Relaxed point defects in Si3N4 (P63/m)

Each is one defect in a periodic cell, named by the atoms that it adds and removes. Nearby atoms may have rearranged, and its site needn't be the most stable one. Unless it was free, the lattice is the bulk crystal's, which may come from another functional.

Sn in place of one Si atom (N48Si35Sn, charge +2), relaxed in r2SCAN:
84
Lattice="3.8028 -6.5866 5.8114 -7.6056 0 5.8114 -3.8028 -6.5866 -5.8114" pbc="T T T"
N -2.796 -8.754 -2.183
N -6.259 -6.446 -2.155
N -2.405 -4.525 -2.202
N -1.179 -11.058 -0.906
Si -3.662 -9.291 -0.794
N -1.507 -6.738 -0.786
Si -1.548 -4.996 -0.81
N -5.192 -8.551 -0.712
N -9.035 -6.733 -0.703
Si -6.223 -5.463 -0.731
N -4.793 -4.471 -0.71
N -1.359 -2.004 -0.732
Sn -0.944 -9.951 0.723
N -7.634 -8.784 0.748
N -2.802 -8.683 0.718
Si -6.049 -8.112 0.735
Si -8.996 -7.705 0.729
Si -2.19 -6.993 0.725
N -6.202 -6.391 0.735
N -2.487 -4.936 0.738
Si -4.047 -3.976 0.745
N -3.746 -2.276 0.709
Si -2.184 -1.539 0.717
N -3.844 -10.991 2.139
Si -2.511 -12.1 2.216
Si -3.653 -9.296 2.241
N -5.185 -8.538 2.183
N -9.044 -6.739 2.17
N -1.487 -6.748 2.229
Si -6.234 -5.453 2.193
Si 1.375 -5.485 2.164
Si -9.17 -4.993 2.173
N -4.809 -4.464 2.201
N -7.565 -4.376 2.219
N 0.02 -4.391 2.177
Si -7.268 -2.679 2.216
Si 0.227 -2.669 2.167
N -1.384 -2.026 2.178
N -1.153 -11.087 2.339
Si -1.552 -5.008 2.283
N 0.026 -8.804 3.517
N -6.237 -11.172 3.612
Si -7.844 -10.521 3.598
Si -0.228 -10.52 3.641
N -2.704 -8.814 3.585
Si 1.64 -8.132 3.604
Si -1.343 -7.763 3.623
Si -8.998 -7.732 3.61
N -6.262 -6.395 3.638
N 1.304 -6.438 3.601
Si -2.23 -1.561 3.631
N -7.614 -8.781 3.722
Si -5.993 -8.097 3.661
N -2.438 -4.582 3.674
Si -4.048 -3.921 3.656
N -6.493 -2.215 3.682
N -3.812 -2.214 3.651
Si -5.157 -1.131 3.665
N -3.758 -10.971 5.032
N -4.949 -8.398 5.011
Si 1.286 -5.507 5.04
Si -5.374 -11.584 5.051
Si -3.475 -9.275 5.065
N -1.384 -6.824 5.085
Si -6.235 -5.481 5.098
Si -1.635 -5.099 5.117
N -4.84 -4.458 5.093
N -7.584 -4.387 5.128
N -0.048 -4.402 5.109
Si -7.355 -2.667 5.095
N -6.104 -10.956 6.52
N -6.654 -9.59 6.53
N -2.679 -8.831 6.54
Si -5.699 -8.141 6.536
Si -1.315 -7.777 6.545
N -6.268 -6.495 6.533
N 1.357 -6.414 6.532
N -2.469 -4.639 6.542
Si -4.044 -3.924 6.528
N -6.579 -2.158 6.548
N -1.386 -6.81 7.993
Si -1.634 -5.09 7.977
N -4.84 -4.448 7.957
N -4.936 -8.391 8.053

Sn in place of one Si atom (N48Si35Sn, charge -2), loosely relaxed in r2SCAN:
84
Lattice="3.8028 -6.5866 5.8114 -7.6056 0 5.8114 -3.8028 -6.5866 -5.8114" pbc="T T T"
N -2.797 -8.728 -2.184
N -6.303 -6.404 -2.152
N -2.377 -4.568 -2.21
N -1.107 -11.129 -0.823
Si -3.598 -9.222 -0.72
N -5.193 -8.527 -0.734
N -8.966 -6.758 -0.726
N -1.453 -6.758 -0.736
Si -6.169 -5.421 -0.732
Si -1.589 -5.047 -0.74
N -4.749 -4.448 -0.729
N -1.381 -1.933 -0.726
Sn -0.127 -12.254 0.723
N -7.6 -8.76 0.717
N -2.821 -8.704 0.72
N 0.007 -8.665 0.737
Si -6.013 -8.082 0.73
Si -1.334 -7.756 0.725
Si -8.97 -7.71 0.733
N -6.176 -6.358 0.733
N -2.393 -4.564 0.722
Si -3.985 -3.906 0.71
N -3.817 -2.187 0.726
Si -2.241 -1.492 0.718
Si -2.536 -11.99 2.225
Si -5.443 -11.622 2.193
N -3.872 -10.928 2.18
Si -3.598 -9.22 2.166
N -5.194 -8.531 2.184
N -8.954 -6.764 2.194
N -1.466 -6.758 2.182
Si -6.17 -5.42 2.19
Si 1.393 -5.422 2.169
Si -1.588 -5.053 2.176
Si -9.069 -5.003 2.18
N -4.772 -4.415 2.167
N 0.003 -4.371 2.182
N -7.494 -4.341 2.235
Si 0.213 -2.66 2.176
Si -7.378 -2.62 2.188
N -1.383 -1.944 2.169
N -1.1 -11.126 2.282
Si -0.208 -10.521 3.564
N -7.615 -8.778 3.637
N -0.02 -8.798 3.649
N -2.785 -8.725 3.616
Si 1.561 -8.113 3.606
Si -8.979 -7.722 3.648
Si -1.372 -7.724 3.608
N -6.176 -6.37 3.639
N 1.271 -6.407 3.593
N -2.432 -4.582 3.629
Si -4.011 -3.892 3.624
N -3.815 -2.185 3.609
Si -2.231 -1.511 3.629
Si -5.174 -1.119 3.639
N -6.215 -11.175 3.668
Si -7.836 -10.505 3.706
Si -6.023 -8.106 3.655
N -6.581 -2.126 3.653
N -3.694 -10.929 5.037
Si 1.265 -5.414 5.029
Si -5.274 -11.584 5.089
Si -3.574 -9.211 5.077
N -5.152 -8.53 5.083
N -1.431 -6.769 5.076
Si -6.209 -5.413 5.091
Si -1.632 -5.046 5.086
N -7.598 -4.37 5.087
N -4.821 -4.369 5.07
N -0.068 -4.341 5.073
Si -7.394 -2.654 5.092
N -5.957 -11.101 6.542
N -2.771 -8.728 6.539
Si -6.072 -8.12 6.539
Si -1.376 -7.71 6.533
N 1.209 -6.361 6.537
N -6.108 -6.331 6.528
N -2.465 -4.608 6.54
Si -4.039 -3.886 6.549
N -6.542 -2.206 6.542
N -5.147 -8.514 8
N -1.428 -6.763 7.993
N -4.813 -4.39 8.006

Sn in place of one Si atom (N48Si35Sn, charge -4), loosely relaxed in r2SCAN:
84
Lattice="3.8028 -6.5866 5.8114 -7.6056 0 5.8114 -3.8028 -6.5866 -5.8114" pbc="T T T"
N -2.796 -8.741 -2.195
N -2.416 -4.592 -2.234
N -6.278 -6.378 -2.138
N -1.19 -11.087 -0.863
Si -1.644 -5.078 -0.778
Si -3.607 -9.219 -0.724
N -5.145 -8.428 -0.723
N -8.932 -6.776 -0.707
N -1.456 -6.792 -0.749
Si -6.154 -5.399 -0.71
N -4.753 -4.406 -0.711
N -1.389 -1.918 -0.731
Sn -0.135 -12.217 0.662
N -7.57 -8.749 0.736
N -2.805 -8.744 0.724
N 0.03 -8.733 0.679
Si -6.008 -8.045 0.735
Si -1.307 -7.823 0.703
Si -8.948 -7.738 0.74
N -2.415 -4.597 0.666
N -3.813 -2.167 0.717
Si -2.245 -1.467 0.716
N -6.158 -6.321 0.759
Si -3.993 -3.896 0.776
N -1.4 -6.822 2.12
Si -1.533 -5.123 2.056
N 0.03 -4.375 2.115
Si -2.533 -11.979 2.238
N -3.868 -10.931 2.248
Si -3.594 -9.228 2.176
N -5.174 -8.51 2.185
N -8.964 -6.778 2.196
Si -6.119 -5.371 2.225
Si -9.07 -5.023 2.184
N -4.744 -4.373 2.242
N -7.5 -4.338 2.247
Si 0.214 -2.666 2.161
Si -7.372 -2.617 2.198
N -1.373 -1.915 2.165
Si -5.414 -11.697 2.318
N -1.103 -11.106 2.27
N -2.383 -4.723 3.411
Si -7.861 -10.533 3.647
Si -0.226 -10.501 3.569
N -7.607 -8.801 3.623
N -0.023 -8.779 3.643
N -2.777 -8.714 3.619
Si -6.029 -8.107 3.648
Si 1.554 -8.084 3.605
Si -8.971 -7.751 3.633
Si -1.376 -7.676 3.624
N -6.224 -6.382 3.636
N 1.259 -6.383 3.575
N -3.767 -2.191 3.634
Si -2.217 -1.487 3.641
N -6.588 -2.119 3.664
Si -5.133 -1.176 3.67
N -6.227 -11.21 3.752
Si -3.816 -3.926 3.872
Si 1.158 -5.373 5.004
Si -5.263 -11.605 5.135
N -3.693 -10.92 5.066
Si -3.564 -9.198 5.083
N -5.142 -8.522 5.075
N -1.473 -6.712 5.075
Si -6.302 -5.428 5.091
Si -1.876 -4.859 5.085
N -7.682 -4.378 5.067
N -5.008 -4.359 5.071
N -0.175 -4.299 5.074
Si -7.403 -2.667 5.093
Si -3.858 -3.922 6.328
Si -6.074 -8.128 6.529
Si -1.372 -7.664 6.525
N -6.158 -6.36 6.522
N 1.191 -6.327 6.532
N -6.558 -2.184 6.532
N -5.947 -11.095 6.565
N -2.773 -8.703 6.551
N -2.443 -4.774 6.752
Si -6.156 -5.391 7.945
N -4.771 -4.383 7.935
N -5.149 -8.504 8.001
N -1.356 -6.816 8.052

Sn in place of one Si atom (N48Si35Sn, charge -3, atomic moments summing to 0.5 μB), loosely relaxed in r2SCAN:
84
Lattice="3.8028 -6.5866 5.8114 -7.6056 0 5.8114 -3.8028 -6.5866 -5.8114" pbc="T T T"
N -2.8 -8.705 -2.194
N -6.276 -6.403 -2.168
N -2.396 -4.562 -2.203
N -1.187 -10.972 -0.811
Si -3.578 -9.238 -0.726
N -5.184 -8.535 -0.741
N -8.9 -6.776 -0.728
N -1.448 -6.754 -0.739
Si -6.177 -5.42 -0.744
Si -1.597 -5.041 -0.745
N -4.762 -4.437 -0.729
N -1.399 -1.971 -0.723
Sn -0.058 -12.415 0.744
N -7.576 -8.777 0.711
N -2.827 -8.69 0.72
N 0.016 -8.64 0.742
Si -5.995 -8.084 0.725
Si -1.334 -7.753 0.724
Si -8.935 -7.721 0.733
N -6.165 -6.359 0.728
N -2.403 -4.574 0.724
Si -3.994 -3.908 0.708
N -3.826 -2.188 0.728
Si -2.249 -1.494 0.717
Si -2.509 -11.969 2.215
Si -5.451 -11.63 2.198
N -3.885 -10.939 2.175
Si -3.587 -9.237 2.166
N -5.184 -8.529 2.185
N -8.869 -6.778 2.191
N -1.465 -6.755 2.186
Si -6.192 -5.42 2.188
Si 1.403 -5.412 2.179
Si -9.121 -5.028 2.175
Si -1.585 -5.049 2.176
N -7.523 -4.353 2.241
N -4.786 -4.412 2.167
N 0.006 -4.366 2.185
Si -7.387 -2.637 2.193
Si 0.215 -2.647 2.174
N -1.403 -1.985 2.16
N -1.168 -10.998 2.268
Si -0.233 -10.507 3.547
N -7.601 -8.771 3.634
N -2.796 -8.717 3.622
Si 1.563 -8.107 3.614
Si -8.964 -7.721 3.644
Si -1.379 -7.726 3.611
N -6.165 -6.365 3.642
N 1.303 -6.396 3.606
N -2.438 -4.595 3.629
Si -4.012 -3.896 3.621
N -3.808 -2.192 3.602
Si -2.222 -1.512 3.622
Si -5.167 -1.128 3.641
N -6.234 -11.18 3.662
Si -7.855 -10.491 3.726
N -0.019 -8.782 3.657
Si -6.015 -8.103 3.654
N -6.577 -2.136 3.653
N -3.715 -10.941 5.027
Si 1.299 -5.387 5.04
Si -5.312 -11.607 5.09
Si -3.582 -9.226 5.077
N -5.148 -8.52 5.087
N -1.442 -6.776 5.08
Si -6.209 -5.409 5.094
Si -1.633 -5.054 5.087
N -7.6 -4.368 5.093
N -4.821 -4.366 5.069
N -0.079 -4.351 5.074
Si -7.396 -2.647 5.094
N -5.96 -11.096 6.536
N -2.777 -8.743 6.543
Si -6.066 -8.109 6.543
Si -1.386 -7.717 6.535
N 1.217 -6.361 6.536
N -6.095 -6.32 6.535
N -2.471 -4.629 6.539
Si -4.033 -3.895 6.55
N -6.527 -2.207 6.54
N -5.145 -8.507 8.004
N -1.437 -6.773 7.995
N -4.811 -4.38 8.004

Sn in place of one Si atom (N48Si35Sn, charge -1, atomic moments summing to 0.6 μB), loosely relaxed in r2SCAN:
84
Lattice="3.8028 -6.5866 5.8114 -7.6056 0 5.8114 -3.8028 -6.5866 -5.8114" pbc="T T T"
N -2.805 -8.721 -2.184
N -2.399 -4.602 -2.191
N -6.25 -6.436 -2.144
Si -4.017 -3.919 -2.102
N -1.273 -10.921 -1.013
Si -3.583 -9.276 -0.728
N -5.176 -8.569 -0.724
N -8.984 -6.781 -0.736
N -1.407 -6.788 -0.725
Si -6.156 -5.445 -0.721
Si -1.577 -5.067 -0.722
N -1.361 -1.944 -0.725
N -4.742 -4.463 -0.642
Sn -0.223 -10.88 0.733
N -7.605 -8.776 0.703
N -2.782 -8.767 0.723
N 0.015 -8.757 0.733
Si -6.008 -8.111 0.726
Si -1.351 -7.764 0.727
Si -8.975 -7.716 0.726
N -6.181 -6.386 0.74
N -2.378 -4.597 0.741
N -3.783 -2.19 0.74
Si -2.2 -1.485 0.726
Si -3.958 -3.912 0.764
Si -2.528 -12.029 2.248
Si -5.456 -11.66 2.171
N -3.887 -10.98 2.161
Si -3.586 -9.274 2.175
N -5.179 -8.566 2.173
N -8.983 -6.783 2.188
N -1.402 -6.791 2.177
Si -6.159 -5.444 2.193
Si 1.388 -5.44 2.157
Si -9.068 -5.052 2.203
Si -1.564 -5.073 2.187
N -4.768 -4.43 2.184
N 0.019 -4.38 2.191
Si -7.368 -2.665 2.19
Si 0.218 -2.659 2.179
N -1.371 -1.963 2.174
N -7.489 -4.381 2.273
N -1.276 -10.923 2.488
N -6.25 -11.209 3.647
Si -7.849 -10.488 3.559
N -7.6 -8.779 3.602
N -2.803 -8.707 3.622
Si -6.002 -8.119 3.632
Si 1.592 -8.122 3.621
Si -8.983 -7.74 3.637
Si -1.37 -7.746 3.623
N -6.167 -6.395 3.636
N 1.332 -6.42 3.588
N -2.429 -4.627 3.628
Si -4.003 -3.919 3.627
N -6.573 -2.154 3.646
N -3.8 -2.213 3.62
Si -2.21 -1.546 3.639
Si -5.167 -1.153 3.635
N 0.006 -8.797 3.671
Si -5.269 -11.634 5.05
N -3.684 -10.964 4.982
Si 1.279 -5.443 5.017
Si -3.571 -9.245 5.071
N -5.159 -8.561 5.077
N -1.404 -6.8 5.086
Si -6.219 -5.439 5.079
Si -1.631 -5.082 5.088
N -7.593 -4.384 5.1
N -4.832 -4.399 5.054
N -0.074 -4.391 5.086
Si -7.385 -2.663 5.09
N -5.797 -11.048 6.533
N -2.768 -8.768 6.537
Si -6.019 -8.134 6.535
Si -1.369 -7.748 6.537
N -6.174 -6.386 6.52
N 1.368 -6.344 6.538
N -2.479 -4.646 6.524
Si -4.032 -3.901 6.495
N -6.574 -2.158 6.54
N -4.823 -4.413 7.918
N -5.146 -8.545 7.997
N -1.412 -6.795 7.989

Sn in place of one Si atom (N48Si35Sn, charge +1, atomic moments summing to 0.5 μB), loosely relaxed in r2SCAN:
84
Lattice="3.8028 -6.5866 5.8114 -7.6056 0 5.8114 -3.8028 -6.5866 -5.8114" pbc="T T T"
N -2.793 -8.773 -2.17
N -2.384 -4.498 -2.189
Si -1.417 -7.706 -2.147
N -6.249 -6.451 -2.141
N -1.159 -11.081 -0.904
Si -3.655 -9.333 -0.783
Si -1.555 -4.989 -0.764
N -5.183 -8.574 -0.707
N -9.036 -6.736 -0.696
N -1.573 -6.726 -0.731
Si -6.203 -5.459 -0.722
N -4.78 -4.457 -0.701
N -1.349 -1.987 -0.734
Sn -0.948 -9.956 0.729
N -2.769 -8.829 0.719
Si -6.034 -8.113 0.736
Si -8.992 -7.703 0.747
Si -2.49 -7.013 0.726
N -6.212 -6.395 0.737
N -2.409 -4.663 0.739
Si -4.011 -3.933 0.742
N -3.764 -2.227 0.704
Si -2.183 -1.539 0.719
N -7.626 -8.782 0.752
Si -2.492 -12.112 2.223
N -3.844 -11.027 2.157
Si -3.65 -9.336 2.229
N -5.185 -8.568 2.182
N -9.053 -6.739 2.192
N -1.553 -6.739 2.172
Si 1.377 -5.487 2.162
Si -6.212 -5.448 2.187
Si -9.163 -4.989 2.192
Si -1.56 -5.005 2.237
N -7.551 -4.379 2.219
N -4.798 -4.445 2.189
N 0.032 -4.397 2.183
Si -7.265 -2.682 2.214
Si 0.232 -2.678 2.174
N -1.368 -2.004 2.182
N -1.127 -11.113 2.344
N 0.012 -8.793 3.501
N -6.233 -11.165 3.617
Si -7.845 -10.515 3.604
Si -0.217 -10.517 3.643
N -2.708 -8.832 3.572
Si 1.635 -8.139 3.602
Si -1.369 -7.741 3.567
N -6.236 -6.397 3.63
N 1.309 -6.445 3.595
Si -4.033 -3.919 3.647
Si -2.215 -1.566 3.639
N -7.624 -8.768 3.736
Si -5.993 -8.104 3.655
N -2.425 -4.565 3.658
N -6.492 -2.214 3.683
N -3.805 -2.209 3.652
Si -5.155 -1.132 3.666
N -3.748 -10.976 5.034
N -4.951 -8.411 5.007
Si 1.299 -5.519 5.037
Si -5.366 -11.584 5.057
Si -3.472 -9.279 5.056
N -1.417 -6.828 5.058
Si -6.226 -5.481 5.092
Si -1.64 -5.106 5.095
N -4.827 -4.457 5.088
N -7.569 -4.394 5.116
N -0.049 -4.438 5.095
Si -7.353 -2.674 5.097
N -6.087 -10.956 6.528
N -6.658 -9.599 6.528
N -2.689 -8.826 6.534
Si -5.703 -8.15 6.533
Si -1.334 -7.761 6.528
N -6.246 -6.496 6.528
N 1.365 -6.415 6.534
N -2.462 -4.642 6.535
Si -4.036 -3.922 6.526
N -6.573 -2.163 6.553
N -1.408 -6.814 7.992
Si -1.637 -5.097 7.979
N -4.83 -4.45 7.956
N -4.938 -8.402 8.05

Sn in place of one Si atom (N96Si71Sn), relaxed in r2SCAN:
168
Lattice="0 13.1733 0 11.4084 6.5866 0 -3.8028 6.5866 -11.6229" pbc="T T T"
N -2.286 8.491 -10.896
N 1.018 10.987 -10.897
N 3.8 10.985 -10.894
Si -2.164 11.743 -10.899
Si 5.391 11.663 -10.896
Si 2.412 12.012 -10.898
N 5.197 13.392 -10.897
N -2.332 13.453 -10.902
N 1.335 15.124 -10.901
Si -0.228 15.861 -10.903
Sn 7.306 15.87 -10.896
N 4.859 17.54 -10.894
N -2.792 17.609 -10.896
N 0.002 17.57 -10.897
N 7.631 17.814 -10.894
Si 1.591 18.242 -10.892
Si -1.376 18.613 -10.895
Si 6.183 18.692 -10.892
N 1.413 19.965 -10.888
N 5.189 21.762 -10.891
Si 3.598 22.442 -10.888
N -1.369 11.215 -9.451
Si 2.17 14.681 -9.45
N -1.384 6.365 -9.424
Si -1.549 8.085 -9.42
N 0.028 8.781 -9.412
N 2.799 8.752 -9.44
Si 0.211 10.496 -9.441
N 6.223 11.22 -9.436
N 2.379 12.96 -9.446
Si 5.094 14.283 -9.392
Si -2.42 14.362 -9.443
N -1.029 15.385 -9.442
N 3.751 15.359 -9.45
Si 4.008 17.067 -9.436
N 2.432 17.791 -9.444
N 6.135 19.59 -9.42
Si 1.398 20.911 -9.434
Si 6.007 21.312 -9.429
N 7.601 21.977 -9.439
Si 7.811 23.694 -9.441
N 6.466 15.271 -9.219
Si -1.377 5.423 -7.977
N -2.423 8.555 -7.98
Si 3.584 9.253 -7.982
N 1.012 10.997 -7.988
N 3.785 10.962 -7.99
Si -2.226 11.65 -8.005
Si 5.374 11.631 -7.974
Si 2.414 12.012 -7.989
N -2.41 13.378 -8.012
N 1.357 15.132 -7.992
Si -0.213 15.855 -7.997
N 7.588 17.547 -7.995
N 0.007 17.564 -7.978
N 4.808 17.58 -7.986
Si 1.597 18.238 -7.986
Si 6.207 18.603 -7.989
N 1.419 19.96 -7.984
N 5.179 21.754 -7.974
N 8.619 24.177 -7.983
N 5.128 13.337 -7.945
Si 7.384 15.822 -7.905
N -1.388 11.196 -6.551
N -1.03 15.342 -6.562
Si 8.977 20.907 -6.555
N -1.408 6.377 -6.527
Si 1.376 7.734 -6.532
Si -1.593 8.1 -6.525
N -0.002 8.777 -6.529
N 2.778 8.751 -6.534
Si 0.2 10.495 -6.541
Si 7.811 10.497 -6.533
N 6.224 11.196 -6.527
N 2.379 12.962 -6.54
Si 5.166 14.31 -6.511
Si 2.205 14.685 -6.546
N 6.581 15.317 -6.47
N 3.796 15.362 -6.539
Si 4.004 17.077 -6.534
N 2.423 17.782 -6.531
N 6.186 19.549 -6.536
Si 6.011 21.277 -6.531
N 7.602 21.953 -6.537
N -0.007 4.381 -5.084
Si 1.584 5.059 -5.08
Si -1.387 5.425 -5.078
N 1.403 6.784 -5.08
N 5.17 8.552 -5.083
Si 3.585 9.254 -5.086
N 1.008 10.995 -5.089
N 3.793 10.969 -5.089
N 8.618 10.994 -5.08
Si 5.385 11.643 -5.074
Si 2.412 12.012 -5.09
N 5.196 13.364 -5.061
N 1.373 15.141 -5.097
N 8.981 15.14 -5.072
Si -0.214 15.837 -5.122
N 4.812 17.578 -5.084
N 7.595 17.553 -5.079
Si 9.187 18.23 -5.097
Si 6.214 18.597 -5.085
N 8.998 19.952 -5.111
Si 7.393 15.834 -5.044
N -1.025 15.318 -3.697
Si 8.968 20.897 -3.66
N 2.417 4.612 -3.625
N 6.182 6.374 -3.636
Si 1.375 7.736 -3.631
Si 6.004 8.098 -3.633
N -0.001 8.779 -3.629
N 2.774 8.759 -3.636
N 7.597 8.775 -3.636
Si 0.205 10.496 -3.636
Si 7.809 10.491 -3.63
N 6.226 11.192 -3.626
N 2.391 12.963 -3.641
N 9.993 12.962 -3.626
Si 5.177 14.319 -3.616
Si 2.209 14.687 -3.645
Si 9.818 14.689 -3.626
N 6.582 15.333 -3.605
N 3.8 15.364 -3.637
Si 4.004 17.081 -3.631
N 10.026 17.782 -3.644
Si -0.222 2.651 -2.263
N -0.015 4.375 -2.17
Si 1.579 5.065 -2.171
Si 6.216 5.425 -2.184
N 1.397 6.793 -2.172
N 5.158 8.543 -2.187
Si 3.587 9.268 -2.193
N 1.013 11.004 -2.186
N 3.809 10.977 -2.194
N 8.612 10.994 -2.178
Si 5.399 11.65 -2.173
Si 2.425 12.009 -2.191
Si 10.012 12.016 -2.172
N 5.22 13.371 -2.166
N 1.378 15.14 -2.189
N 8.984 15.168 -2.184
Si 7.39 15.839 -2.165
N 7.588 17.549 -2.175
N 4.814 17.583 -2.184
Si 9.177 18.216 -2.196
N 8.931 19.923 -2.226
N 10.268 8.686 -0.95
Si 8.896 7.697 -0.779
N 3.831 15.368 -0.755
Si 4.014 3.909 -0.73
N 2.435 4.629 -0.724
N 6.182 6.373 -0.729
Si 1.383 7.775 -0.738
Si 5.971 8.094 -0.728
N -0.004 8.803 -0.729
N 2.774 8.798 -0.743
N 7.553 8.772 -0.724
Si 0.205 10.52 -0.728
Si 7.811 10.48 -0.728
N 6.235 11.203 -0.716
N 2.418 12.951 -0.743
N 9.939 13.003 -0.741
Si 5.201 14.324 -0.719
Si 2.254 14.671 -0.749
Si 9.811 14.725 -0.73
N 6.602 15.337 -0.71
N 10.026 17.807 -0.733

Sn in place of one Si atom (N48Si35Sn), loosely relaxed in HSE06:
84
Lattice="3.8028 -6.5866 5.8114 -7.6056 0 5.8114 -3.8028 -6.5866 -5.8114" pbc="T T T"
N -2.783 -8.757 -2.175
N -2.409 -4.589 -2.187
N -6.257 -6.428 -2.141
Si -4.02 -3.942 -2.105
N -1.13 -11.072 -0.937
Si -3.583 -9.281 -0.728
N -5.161 -8.561 -0.715
N -8.986 -6.811 -0.741
N -1.457 -6.754 -0.739
Si -6.21 -5.452 -0.71
Si -1.584 -5.032 -0.729
N -4.797 -4.451 -0.664
N -1.375 -1.956 -0.738
Sn -0.284 -10.479 0.728
N -7.594 -8.785 0.721
N -2.735 -8.801 0.728
N 0.03 -8.544 0.733
Si -6.006 -8.112 0.733
Si -8.971 -7.737 0.726
Si -1.409 -7.651 0.731
N -6.194 -6.393 0.743
N -2.402 -4.58 0.734
N -3.797 -2.197 0.724
Si -2.206 -1.518 0.724
Si -3.997 -3.913 0.755
Si -2.501 -12.068 2.226
Si -5.42 -11.664 2.169
N -3.839 -10.988 2.166
Si -3.588 -9.279 2.184
N -5.168 -8.559 2.183
N -8.982 -6.809 2.197
N -1.467 -6.755 2.201
Si -6.201 -5.442 2.188
Si 1.385 -5.413 2.167
Si -9.139 -5.085 2.197
Si -1.585 -5.034 2.192
N -7.562 -4.391 2.209
N -4.801 -4.427 2.188
N 0.009 -4.374 2.186
Si -7.38 -2.677 2.18
Si 0.22 -2.659 2.178
N -1.367 -1.959 2.18
N -1.127 -11.082 2.391
N -6.229 -11.213 3.63
Si -7.819 -10.512 3.564
N -2.785 -8.763 3.629
N -0.018 -8.812 3.625
Si -6.005 -8.112 3.642
Si 1.575 -8.133 3.609
Si -8.981 -7.746 3.646
Si -1.386 -7.743 3.627
N -6.19 -6.386 3.64
N 1.328 -6.422 3.581
N -2.424 -4.596 3.639
Si -4.008 -3.911 3.625
N -6.578 -2.165 3.629
N -3.795 -2.21 3.613
Si -2.208 -1.544 3.644
Si -5.165 -1.164 3.624
N -7.599 -8.797 3.655
Si 1.304 -5.48 5.033
Si -5.34 -11.677 5.062
N -3.763 -10.98 5.055
Si -3.58 -9.267 5.082
N -5.159 -8.552 5.09
N -1.409 -6.797 5.083
Si -6.214 -5.405 5.071
Si -1.614 -5.073 5.086
N -7.597 -4.372 5.087
N -4.822 -4.387 5.058
N -0.033 -4.402 5.09
Si -7.389 -2.655 5.08
N -6.079 -11.272 6.536
N -2.774 -8.77 6.536
Si -5.963 -8.027 6.533
Si -1.376 -7.748 6.534
N 1.401 -6.375 6.534
N -6.132 -6.319 6.521
N -2.451 -4.634 6.53
Si -4.018 -3.907 6.505
N -6.585 -2.153 6.536
N -4.82 -4.399 7.942
N -5.16 -8.551 7.98
N -1.402 -6.798 7.983

Sn in place of one Si atom (N48Si35Sn, charge -1, atomic moments summing to 0.6 μB), loosely relaxed in HSE06:
84
Lattice="3.8028 -6.5866 5.8114 -7.6056 0 5.8114 -3.8028 -6.5866 -5.8114" pbc="T T T"
N -2.805 -8.721 -2.188
N -2.402 -4.604 -2.192
N -6.249 -6.437 -2.141
Si -4.019 -3.92 -2.1
N -1.269 -10.93 -1.014
Si -3.579 -9.275 -0.731
N -5.172 -8.566 -0.721
N -8.984 -6.782 -0.736
N -1.41 -6.788 -0.723
Si -6.159 -5.443 -0.721
Si -1.578 -5.067 -0.727
N -1.362 -1.944 -0.725
N -4.745 -4.461 -0.64
Sn -0.219 -10.861 0.734
N -7.603 -8.775 0.704
N -2.783 -8.768 0.723
N 0.014 -8.762 0.733
Si -6.007 -8.111 0.728
Si -1.349 -7.766 0.727
Si -8.973 -7.717 0.726
N -6.177 -6.385 0.739
N -2.379 -4.599 0.738
N -3.78 -2.188 0.741
Si -2.198 -1.482 0.726
Si -3.958 -3.909 0.766
Si -5.455 -11.659 2.174
N -3.888 -10.977 2.163
Si -3.582 -9.273 2.179
N -5.174 -8.563 2.175
N -8.983 -6.785 2.189
N -1.406 -6.79 2.174
Si -6.16 -5.445 2.194
Si 1.386 -5.441 2.155
Si -9.068 -5.053 2.204
Si -1.564 -5.071 2.186
N -4.769 -4.432 2.186
N 0.019 -4.379 2.187
Si -7.368 -2.666 2.188
Si 0.218 -2.66 2.175
N -1.371 -1.959 2.175
Si -2.532 -12.03 2.252
N -7.49 -4.381 2.272
N -1.271 -10.933 2.485
N -6.252 -11.209 3.647
Si -7.85 -10.487 3.555
N -7.601 -8.778 3.602
N -2.801 -8.707 3.626
Si -6.003 -8.122 3.633
Si 1.588 -8.127 3.621
Si -8.983 -7.739 3.639
Si -1.369 -7.743 3.622
N -6.165 -6.397 3.637
N 1.335 -6.423 3.584
N -2.428 -4.627 3.627
Si -4.002 -3.918 3.629
N -6.573 -2.153 3.643
N -3.8 -2.213 3.621
Si -2.21 -1.548 3.641
Si -5.165 -1.153 3.635
N 0.002 -8.798 3.672
N -3.688 -10.964 4.987
Si 1.276 -5.446 5.013
Si -5.272 -11.635 5.05
Si -3.571 -9.247 5.075
N -5.158 -8.561 5.079
N -1.406 -6.799 5.085
Si -6.221 -5.44 5.08
Si -1.631 -5.08 5.088
N -7.594 -4.384 5.098
N -4.833 -4.402 5.055
N -0.073 -4.39 5.084
Si -7.385 -2.663 5.088
N -5.808 -11.058 6.535
N -2.765 -8.763 6.538
Si -6.022 -8.138 6.536
Si -1.364 -7.745 6.537
N -6.172 -6.389 6.52
N 1.373 -6.339 6.538
N -2.476 -4.641 6.525
Si -4.032 -3.899 6.494
N -6.575 -2.156 6.537
N -4.824 -4.415 7.915
N -5.146 -8.547 7.997
N -1.413 -6.794 7.989
